Relaxed crystal structures

MnAgSn (F-43m), relaxed in r2SCAN:
{"group": "F-43m", "cell": {"a": 6.365}, "sites": [["Mn", "4a", 0, 0, 0], ["Ag", "4c", 0.25, 0.25, 0.25], ["Sn", "4b", 0.5, 0.5, 0.5]]}

Mn5Ir (Cmmm), relaxed in r2SCAN:
{"group": "Cmmm", "cell": {"a": 3.828, "b": 11.424, "c": 3.87}, "sites": [["Mn", "2a", 0, 0, 0], ["Mn", "4i", 0, 0.3382, 0], ["Mn", "4j", 0, 0.1642, 0.5], ["Ir", "2c", 0.5, 0, 0.5]]}

Mn2NiPtSb2 (I-42d), relaxed in r2SCAN:
{"group": "I-42d", "cell": {"a": 6.081, "c": 12.035}, "sites": [["Ni", "4a", 0, 0, 0], ["Pt", "4b", 0, 0, 0.5], ["Sb", "8d", 0.2321, 0.25, 0.125], ["Mn", "8d", 0.7588, 0.25, 0.125]]}
